Relaxed structures: Fm-3m NbN(100) on Cmcm NbB(001)

9 cells of NbN(100) on 6 of NbB(001), with [011] along [1-10]; the film is strained by +1.5% and −2.7% in the plane and +0.5% along its normal. The learned potential PET-MAD placed the film on the substrate, for up to three pairs of terminations. DFT then relaxed up to 6 Å on each side of the interface, with the rest of the substrate held and the rest of the film rigid, and the same atoms of each slab alone.

The interface (48 B, 54 N and 102 Nb atoms), relaxed in r2SCAN+rVV10:
204
Lattice="-3.2922 8.7249 0 -9.8767 0 0 0 0 38.4" pbc="T T F"
Nb -9.876 1.194 6.964
Nb -6.584 1.194 6.964
Nb -3.292 1.194 6.964
B -9.876 3.954 7.045
B -6.584 3.954 7.045
B -3.291 3.954 7.045
Nb -11.522 5.556 6.964
Nb -8.23 5.556 6.964
Nb -4.938 5.556 6.964
B -11.522 8.316 7.045
B -8.23 8.316 7.045
B -4.938 8.316 7.045
B -8.231 0.54 8.541
B -4.939 0.54 8.541
B -1.647 0.54 8.541
Nb -8.23 3.082 8.47
Nb -4.938 3.082 8.47
Nb -1.646 3.082 8.47
B -9.877 4.902 8.541
B -6.585 4.902 8.541
B -3.293 4.902 8.541
Nb -9.876 7.444 8.47
Nb -6.584 7.444 8.47
Nb -3.292 7.444 8.47
Nb -9.877 1.273 10.092
Nb -6.585 1.273 10.092
Nb -3.292 1.273 10.092
B -9.877 3.857 10.109
B -6.585 3.857 10.109
B -3.293 3.857 10.109
Nb -11.523 5.636 10.092
Nb -8.231 5.636 10.092
Nb -4.939 5.636 10.092
B -11.524 8.219 10.109
B -8.231 8.219 10.109
B -4.939 8.219 10.109
B -8.231 0.513 11.684
B -4.938 0.513 11.684
B -1.646 0.513 11.684
Nb -8.231 3.094 11.684
Nb -4.938 3.094 11.684
Nb -1.646 3.094 11.684
B -9.877 4.875 11.684
B -6.585 4.875 11.684
B -3.292 4.875 11.684
Nb -9.877 7.457 11.684
Nb -6.584 7.457 11.684
Nb -3.292 7.457 11.684
Nb -9.881 1.272 13.253
Nb -6.586 1.273 13.266
Nb -3.301 1.27 13.27
B -9.883 3.857 13.262
B -6.582 3.864 13.257
B -3.297 3.863 13.265
Nb -11.528 5.635 13.264
Nb -8.235 5.635 13.26
Nb -4.941 5.641 13.26
B -11.52 8.225 13.262
B -8.239 8.22 13.274
B -4.944 8.219 13.263
B -8.222 0.525 14.821
B -1.657 0.516 14.827
Nb -8.227 3.105 14.837
B -9.886 4.869 14.828
B -6.583 4.891 14.815
B -3.286 4.882 14.841
Nb -3.281 7.474 14.846
B -4.941 0.521 14.859
Nb -4.934 3.112 14.862
Nb -1.659 3.098 14.851
Nb -9.876 7.473 14.87
Nb -6.599 7.473 14.854
Nb -9.87 1.291 16.409
B -9.88 3.814 16.393
B -3.277 3.841 16.443
B -6.591 3.869 16.378
Nb -8.263 5.648 16.436
Nb -4.91 5.666 16.433
B -11.51 8.208 16.421
B -4.941 8.198 16.396
Nb -6.556 1.279 16.477
Nb -3.324 1.273 16.499
Nb -11.517 5.619 16.475
B -8.261 8.173 16.476
B -8.247 0.546 17.825
B -1.646 0.474 17.838
B -6.627 4.925 17.797
B -9.903 4.76 17.884
B -4.978 0.442 18.008
Nb -8.197 3.126 18.005
B -3.255 4.882 17.954
Nb -3.281 7.548 18.041
Nb -1.595 2.974 18.057
Nb -4.978 3.312 18.067
Nb -6.565 7.413 18.055
Nb -9.908 7.424 18.154
Nb -9.165 1.171 19.79
Nb -7.424 5.127 19.926
Nb -2.131 0.297 20.049
Nb -4.32 5.904 19.98
N -5.327 3.989 20.15
Nb -6.036 1.9 20.161
N -1.18 2.258 20.233
N -8.057 3.014 20.151
N -6.3 6.996 20.236
N -3.482 7.974 20.224
N -7.106 0.09 20.291
Nb -9.98 4.154 20.265
N -9.335 6.203 20.284
Nb -8.229 8.073 20.254
Nb -3.252 3.249 20.351
N -2.287 5.062 20.504
Nb -11.472 6.974 20.508
N -3.988 1.226 20.554
N -9.061 1.211 22.174
N -7.114 4.996 22.24
Nb -8.181 3.168 22.347
Nb -5.091 4.036 22.271
N -2.051 0.172 22.407
N -6.128 2.151 22.428
N -4.402 6.075 22.365
Nb -7.197 0.224 22.471
Nb -1.082 2.112 22.512
N -10.233 4.156 22.463
Nb -9.101 6.006 22.537
Nb -6.408 6.986 22.508
N -8.422 8.025 22.464
Nb -3.332 7.959 22.459
Nb -4.004 1.121 22.645
N -3.094 3.049 22.566
Nb -2.422 5.08 22.639
N -11.145 6.921 22.63
Nb -9.069 1.132 24.463
N -5.297 4.131 24.544
Nb -7.301 5.086 24.524
N -8.128 3.073 24.619
Nb -9.983 4.035 24.603
Nb -4.137 5.96 24.622
Nb -8.179 7.945 24.649
N -6.997 0.204 24.672
Nb -2.269 0.256 24.672
N -1.208 2.153 24.704
N -9.335 6.104 24.726
N -6.159 6.905 24.703
N -3.564 8.025 24.679
N -4.274 1.276 24.772
Nb -6.256 2.237 24.815
Nb -3.315 3.188 24.758
N -2.087 4.973 24.771
Nb -11.408 7.061 24.771
Nb -6.954 0.16 26.873
N -2.016 0.16 26.873
N -8.966 1.129 26.873
Nb -4.028 1.129 26.873
N -6.04 2.099 26.873
Nb -1.101 2.099 26.873
Nb -8.052 3.068 26.873
N -3.113 3.068 26.873
N -10.063 4.038 26.873
Nb -5.125 4.038 26.873
N -7.137 5.007 26.873
Nb -2.199 5.007 26.873
Nb -9.149 5.977 26.873
N -4.211 5.977 26.873
N -11.161 6.946 26.873
Nb -6.223 6.946 26.873
N -8.235 7.915 26.873
Nb -3.296 7.915 26.873
N -6.953 0.156 29.041
N -4.027 1.125 29.041
N -1.101 2.095 29.041
N -8.051 3.064 29.041
N -5.125 4.034 29.041
N -2.198 5.003 29.041
N -9.148 5.973 29.041
N -6.222 6.942 29.041
N -3.295 7.912 29.041
Nb -2.014 0.157 29.242
Nb -8.964 1.126 29.242
Nb -6.037 2.096 29.242
Nb -3.111 3.065 29.242
Nb -10.061 4.035 29.242
Nb -7.135 5.004 29.242
Nb -4.208 5.973 29.242
Nb -11.159 6.943 29.242
Nb -8.232 7.912 29.242
Nb -6.943 0.158 31.163
Nb -4.016 1.127 31.163
Nb -1.09 2.096 31.163
Nb -8.04 3.066 31.163
Nb -5.114 4.035 31.163
Nb -2.187 5.005 31.163
Nb -9.138 5.974 31.163
Nb -6.211 6.944 31.163
Nb -3.285 7.913 31.163
N -2.004 0.158 31.445
N -8.954 1.127 31.445
N -6.028 2.096 31.445
N -3.101 3.066 31.445
N -10.052 4.035 31.445
N -7.125 5.005 31.445
N -4.199 5.974 31.445
N -11.149 6.944 31.445
N -8.223 7.913 31.445

The strained slab of Fm-3m NbN(100) alone (54 N and 54 Nb atoms), relaxed in r2SCAN+rVV10:
108
Lattice="-3.2922 8.7249 0 -9.8767 0 0 0 0 25.6" pbc="T T F"
N -4.078 1.03 7.088
N -1.107 1.965 7.116
N -8.065 2.951 7.058
N -5.149 3.927 7.085
N -2.182 4.863 7.083
N -9.179 5.873 7.147
N -6.212 6.809 7.146
N -6.957 0.017 7.163
N -3.338 7.814 7.173
Nb -2.088 0.069 7.449
Nb -6.087 2.001 7.431
Nb -3.133 2.951 7.428
Nb -10.045 3.893 7.435
Nb -7.174 4.886 7.444
Nb -4.171 5.816 7.446
Nb -8.944 1.012 7.458
Nb -11.217 6.818 7.465
Nb -8.214 7.789 7.46
Nb -7.148 0.094 9.44
Nb -3.976 0.956 9.408
Nb -1.238 2.014 9.383
Nb -8.076 2.944 9.393
Nb -5.096 3.905 9.359
Nb -2.285 4.938 9.405
Nb -9.016 5.813 9.42
Nb -6.382 6.882 9.437
N -6.031 1.952 9.52
N -10.117 3.938 9.52
N -4.32 5.918 9.532
Nb -3.172 7.746 9.452
N -8.403 7.87 9.549
N -5.235 8.7 9.538
N -9.132 1.081 9.565
N -3.166 2.965 9.557
N -7.054 4.831 9.564
N -11.034 6.755 9.562
N -1.236 2.035 11.636
N -5.088 3.89 11.617
N -7.124 0.111 11.675
N -3.966 0.927 11.653
N -8.047 2.927 11.669
N -2.253 4.907 11.674
N -9.004 5.776 11.657
N -6.338 6.889 11.678
N -3.167 7.715 11.684
Nb -9.173 1.055 11.797
Nb -5.975 1.919 11.804
Nb -3.202 2.933 11.811
Nb -10.082 3.933 11.802
Nb -6.992 4.837 11.812
Nb -4.317 5.913 11.788
Nb -10.986 6.762 11.796
Nb -8.414 7.838 11.781
Nb -5.176 8.701 11.789
Nb -7.012 0.067 13.923
N -2.073 0.067 13.923
N -9.024 1.036 13.923
Nb -4.085 1.036 13.923
N -6.097 2.006 13.923
Nb -1.159 2.006 13.923
Nb -8.109 2.975 13.923
N -3.171 2.975 13.923
N -10.121 3.945 13.923
Nb -5.183 3.945 13.923
N -7.195 4.914 13.923
Nb -2.256 4.914 13.923
Nb -9.207 5.884 13.923
N -4.268 5.884 13.923
N -11.219 6.853 13.923
Nb -6.28 6.853 13.923
N -8.292 7.822 13.923
Nb -3.354 7.822 13.923
N -7.011 0.063 16.091
N -4.085 1.032 16.091
N -1.158 2.002 16.091
N -8.108 2.971 16.091
N -5.182 3.941 16.091
N -2.256 4.91 16.091
N -9.206 5.88 16.091
N -6.279 6.849 16.091
N -3.353 7.819 16.091
Nb -2.071 0.064 16.292
Nb -9.021 1.033 16.292
Nb -6.095 2.003 16.292
Nb -3.169 2.972 16.292
Nb -10.119 3.942 16.292
Nb -7.192 4.911 16.292
Nb -4.266 5.88 16.292
Nb -11.216 6.85 16.292
Nb -8.29 7.819 16.292
Nb -7 0.065 18.213
Nb -4.074 1.034 18.213
Nb -1.148 2.003 18.213
Nb -8.098 2.973 18.213
Nb -5.171 3.942 18.213
Nb -2.245 4.912 18.213
Nb -9.195 5.881 18.213
Nb -6.269 6.851 18.213
Nb -3.342 7.82 18.213
N -2.062 0.065 18.495
N -9.012 1.034 18.495
N -6.085 2.003 18.495
N -3.159 2.973 18.495
N -10.109 3.942 18.495
N -7.183 4.912 18.495
N -4.256 5.881 18.495
N -11.207 6.851 18.495
N -8.28 7.82 18.495
